Relaxed surfaces of In2Pd6B (Fm-3m)

Miller indices refer to the conventional cell with roughly a = 8.2 Å. A slab's termination, or an adsorbate's site, needn't be the most stable one. Unless it was free, the lattice is the bulk crystal's, which may come from another functional.

A (111) slab (3 B, 6 In and 18 Pd atoms), relaxed in r2SCAN:
27
Lattice="5.7759 0 0 -2.8879 5.002 0 0 0 26.1717" pbc="T T F"
In 2.888 1.667 7.076
Pd 0 1.713 7.209
Pd -1.405 4.146 7.209
Pd 1.405 4.146 7.209
B 0 0 8.327
In 0 3.335 9.518
Pd 1.468 0.848 9.58
Pd 4.307 0.848 9.58
Pd 2.888 3.306 9.58
In 0 0 11.912
Pd 2.888 0.023 11.878
Pd 1.464 2.489 11.878
Pd 4.312 2.489 11.878
B 0 3.335 13.086
Pd 0 1.644 14.294
In 2.888 1.667 14.259
Pd -1.464 4.18 14.294
Pd 1.464 4.18 14.294
Pd 1.42 0.82 16.592
Pd 4.356 0.82 16.592
Pd 2.888 3.363 16.592
In 0 3.335 16.654
B 2.888 1.667 17.844
Pd -1.405 2.524 18.963
Pd 1.405 2.524 18.963
Pd 0 4.957 18.963
In 0 0 19.096

A (331) slab (6 B, 12 In and 36 Pd atoms), relaxed in r2SCAN:
54
Lattice="5.7759 0 0 2.8879 12.5882 0 0 0 26.5704" pbc="T T F"
Pd 4.404 12.375 7.361
Pd 7.148 12.375 7.361
In 2.888 2.131 8.076
Pd 5.776 2.071 8.214
B 5.776 0.053 8.671
In 5.776 10.586 9.005
Pd 1.404 4.3 9.097
Pd 4.372 4.3 9.097
Pd 2.888 10.622 9.135
In 5.776 6.619 9.876
Pd 2.888 6.672 10.021
Pd 1.479 0.372 10.123
Pd 4.297 0.372 10.123
B 2.888 4.669 10.457
Pd 4.346 8.921 10.784
Pd 7.206 8.921 10.784
Pd 2.888 2.638 11.019
In 5.776 2.677 10.969
Pd 1.425 4.97 11.934
Pd 4.351 4.97 11.934
In 2.888 11.229 11.872
Pd 5.776 11.303 11.897
B 5.776 9.262 12.262
Pd 1.454 1.008 12.84
Pd 4.322 1.008 12.84
In 2.888 7.312 12.757
Pd 5.776 7.253 12.784
Pd 4.322 9.593 13.73
Pd 7.23 9.593 13.73
In 2.888 3.288 13.813
Pd 5.776 3.348 13.787
B 5.776 1.338 14.308
Pd 1.425 5.631 14.636
Pd 4.351 5.631 14.636
Pd 2.888 11.886 14.674
In 5.776 11.96 14.698
In 5.776 7.924 15.602
Pd 2.888 7.963 15.552
Pd 1.43 1.68 15.787
Pd 4.346 1.68 15.787
B 2.888 5.931 16.114
Pd 4.297 10.229 16.448
Pd 7.254 10.229 16.448
Pd 2.888 3.929 16.55
In 5.776 3.981 16.695
Pd 5.776 12.567 17.436
Pd 4.372 6.3 17.473
Pd 7.18 6.3 17.473
In 5.776 0.014 17.565
B 5.776 10.548 17.9
Pd 5.776 8.529 18.356
In 2.888 8.469 18.494
Pd 4.26 10.813 19.209
Pd 7.292 10.813 19.209

A (110) slab (4 B, 8 In and 24 Pd atoms), relaxed in r2SCAN:
36
Lattice="5.7759 0 0 0 8.1683 0 0 0 25.9429" pbc="T T F"
Pd 1.514 0 7.345
Pd 4.262 0 7.345
In 2.888 2.087 8.573
In 2.888 6.082 8.573
B 0 0 8.68
Pd 0 2.073 8.704
Pd 0 6.095 8.704
Pd 1.455 4.084 9.957
Pd 4.321 4.084 9.957
Pd 1.472 0 10.181
Pd 4.304 0 10.181
Pd 2.888 2.011 11.544
In 0 2.076 11.515
B 2.888 4.084 11.471
In 0 6.093 11.515
Pd 2.888 6.158 11.544
Pd 1.455 0 12.97
Pd 4.321 0 12.97
Pd 1.433 4.084 12.972
Pd 4.343 4.084 12.972
In 2.888 2.009 14.428
Pd 0 2.074 14.399
Pd 0 6.095 14.399
In 2.888 6.16 14.428
B 0 0 14.472
Pd 1.416 4.084 15.762
Pd 4.36 4.084 15.762
Pd 1.433 0 15.986
Pd 4.343 0 15.986
Pd 2.888 2.011 17.239
Pd 2.888 6.158 17.239
B 2.888 4.084 17.263
In 0 1.997 17.369
In 0 6.171 17.369
Pd 1.374 4.084 18.598
Pd 4.402 4.084 18.598

A (100) slab (3 B, 6 In and 18 Pd atoms), relaxed in r2SCAN with the first 9 atoms held:
27
Lattice="5.7759 0 0 0 5.7759 0 0 0 24.5865" pbc="T T F"
Pd 1.418 1.418 11.254
Pd 4.357 1.418 11.254
B 2.888 2.888 11.254
Pd 1.418 4.357 11.254
Pd 4.357 4.357 11.254
Pd 0 0 13.26
In 2.888 0 13.296
In 0 2.888 13.296
Pd 2.888 2.888 13.332
B 0 0 7.154
Pd 1.453 1.453 7.249
Pd 4.323 1.453 7.249
Pd 1.453 4.323 7.249
Pd 4.323 4.323 7.249
In 2.888 0 9.158
In 0 2.888 9.158
Pd 2.888 2.888 9.189
Pd 0 0 9.28
Pd 1.47 1.47 15.338
Pd 4.306 1.47 15.338
Pd 1.47 4.306 15.338
Pd 4.306 4.306 15.338
B 0 0 15.352
Pd 2.888 2.888 17.298
Pd 0 0 17.401
In 2.888 0 17.373
In 0 2.888 17.373
